Relaxed structures: P63/mmc RhTe(10-10) on P-3m1 CaI2(0001)

4 cells of RhTe(10-10) on 5 of CaI2(0001), with [1-210] along [1-100]; the film is strained by −1.8% and −3.3% in the plane and +3.1% along its normal. The learned potential PET-MAD placed the film on the substrate, for up to three pairs of terminations. DFT then relaxed up to 6 Å on each side of the interface, with the rest of the substrate held and the rest of the film rigid, and the same atoms of each slab alone.

The interface (15 Ca, 30 I, 32 Rh and 32 Te atoms), relaxed in r2SCAN+rVV10:
109
Lattice="0 7.7468 0 -11.1816 -3.8734 0 0 0 48" pbc="T T F"
I -8.947 -2.585 7.013
I -6.711 1.289 7.013
I -2.238 1.289 7.013
I -4.475 5.162 7.013
I -0.002 5.162 7.013
Ca -8.949 -0.005 8.779
Ca -4.476 -0.005 8.779
Ca -6.713 3.868 8.779
Ca -2.24 3.868 8.779
Ca -0.004 7.742 8.779
I -6.71 -1.291 10.556
I -8.946 2.583 10.556
I -4.473 2.583 10.556
I -0.001 2.583 10.556
I -2.237 6.456 10.556
I -8.945 -2.582 14.021
I -6.709 1.291 14.021
I -2.236 1.291 14.021
I -4.473 5.165 14.021
I 0 5.165 14.021
Ca -8.945 0 15.8
Ca -4.473 0 15.8
Ca 0 0 15.8
Ca -6.709 3.873 15.8
Ca -2.236 3.873 15.8
I -6.709 -1.291 17.579
I -8.945 2.582 17.579
I -4.473 2.582 17.579
I 0 2.582 17.579
I -2.236 6.456 17.579
I -8.947 -2.573 21.017
I -11.178 1.269 21.039
I -6.716 1.27 21.039
I -2.254 1.291 21.028
I -4.459 5.164 21.029
Ca -8.947 -0.027 22.828
Ca -4.482 -0.014 22.814
Ca -0.008 0.008 22.775
Ca -6.705 3.881 22.776
Ca -2.231 3.859 22.815
I -8.948 2.589 24.513
I -6.7 -1.312 24.618
I -4.499 2.578 24.56
I -0.012 2.561 24.619
I -2.214 6.452 24.559
Te -8.941 0.631 27.931
Te -3.351 0.636 27.933
Te -8.941 4.514 27.932
Te -3.35 4.509 27.933
Rh -10.321 -1.299 29.195
Rh -7.562 -1.303 29.195
Rh -4.731 -1.299 29.189
Rh -10.322 2.575 29.185
Rh -7.561 2.57 29.185
Rh -4.729 2.575 29.194
Rh -1.97 2.57 29.188
Rh -1.972 6.443 29.194
Te -6.146 0.637 30.236
Te -0.555 0.634 30.236
Te -6.146 4.508 30.235
Te -0.555 4.51 30.235
Te -8.941 -1.302 31.428
Te -8.941 2.572 31.423
Te -3.347 2.572 31.427
Te -3.354 6.445 31.427
Rh -10.342 -3.243 32.609
Rh -10.342 0.632 32.609
Rh -7.541 0.639 32.61
Rh -4.752 0.633 32.61
Rh -1.95 0.637 32.612
Rh -7.541 4.512 32.61
Rh -4.751 4.504 32.611
Rh -1.95 4.513 32.611
Te -6.146 -1.302 33.836
Te -6.146 2.572 33.836
Te -0.555 2.572 33.836
Te -0.555 6.445 33.836
Te -8.941 0.634 34.944
Te -3.35 0.634 34.944
Te -8.941 4.507 34.944
Te -3.35 4.507 34.944
Rh -10.338 -1.301 36.193
Rh -7.548 -1.307 36.194
Rh -4.747 -1.301 36.193
Rh -10.338 2.573 36.193
Rh -7.548 2.567 36.194
Rh -4.747 2.573 36.193
Rh -1.958 2.567 36.194
Rh -1.958 6.44 36.194
Te -6.147 0.632 37.376
Te -0.556 0.632 37.376
Te -6.147 4.506 37.376
Te -0.556 4.506 37.376
Te -8.942 -1.308 38.569
Te -8.942 2.566 38.569
Te -3.352 2.566 38.569
Te -3.352 6.439 38.569
Rh -10.383 -3.24 39.628
Rh -10.383 0.633 39.628
Rh -7.502 0.624 39.626
Rh -4.793 0.633 39.628
Rh -1.912 0.624 39.626
Rh -7.502 4.497 39.626
Rh -4.793 4.507 39.628
Rh -1.912 4.497 39.626
Te -6.151 -1.307 40.944
Te -6.151 2.566 40.944
Te -0.56 2.566 40.944
Te -0.56 6.44 40.944

The strained slab of P63/mmc RhTe(10-10) alone (32 Rh and 32 Te atoms), relaxed in r2SCAN+rVV10:
64
Lattice="0 7.7468 0 -11.1816 -3.8734 0 0 0 26.88" pbc="T T F"
Te -8.942 0.633 6.971
Te -3.351 0.633 6.971
Te -8.942 4.506 6.971
Te -3.351 4.506 6.971
Rh -10.32 -1.3 8.238
Rh -7.563 -1.307 8.238
Rh -4.73 -1.3 8.238
Rh -10.32 2.573 8.238
Rh -7.563 2.566 8.238
Rh -4.73 2.573 8.238
Rh -1.972 2.566 8.238
Rh -1.972 6.44 8.238
Te -6.146 0.633 9.282
Te -0.555 0.633 9.282
Te -6.146 4.506 9.282
Te -0.555 4.506 9.282
Te -8.942 -1.303 10.472
Te -8.942 2.57 10.472
Te -3.351 2.57 10.472
Te -3.351 6.444 10.472
Rh -10.342 -3.243 11.655
Rh -10.342 0.63 11.655
Rh -7.541 0.638 11.656
Rh -4.752 0.63 11.655
Rh -1.95 0.638 11.656
Rh -7.541 4.511 11.656
Rh -4.752 4.504 11.655
Rh -1.95 4.511 11.656
Te -6.146 -1.303 12.882
Te -6.146 2.571 12.882
Te -0.556 2.571 12.882
Te -0.556 6.444 12.882
Te -8.941 0.633 13.991
Te -3.35 0.633 13.991
Te -8.941 4.506 13.991
Te -3.35 4.506 13.991
Rh -10.338 -1.302 15.24
Rh -7.549 -1.308 15.24
Rh -4.748 -1.302 15.24
Rh -10.338 2.572 15.24
Rh -7.549 2.566 15.24
Rh -4.748 2.572 15.24
Rh -1.958 2.566 15.24
Rh -1.958 6.439 15.24
Te -6.147 0.632 16.423
Te -0.556 0.632 16.423
Te -6.147 4.505 16.423
Te -0.556 4.505 16.423
Te -8.943 -1.309 17.615
Te -8.943 2.565 17.615
Te -3.352 2.565 17.615
Te -3.352 6.438 17.615
Rh -10.384 -3.241 18.674
Rh -10.384 0.632 18.674
Rh -7.503 0.623 18.673
Rh -4.793 0.632 18.674
Rh -1.912 0.623 18.673
Rh -7.503 4.497 18.673
Rh -4.793 4.506 18.674
Rh -1.912 4.497 18.673
Te -6.151 -1.308 19.991
Te -6.151 2.565 19.991
Te -0.56 2.566 19.991
Te -0.56 6.439 19.991
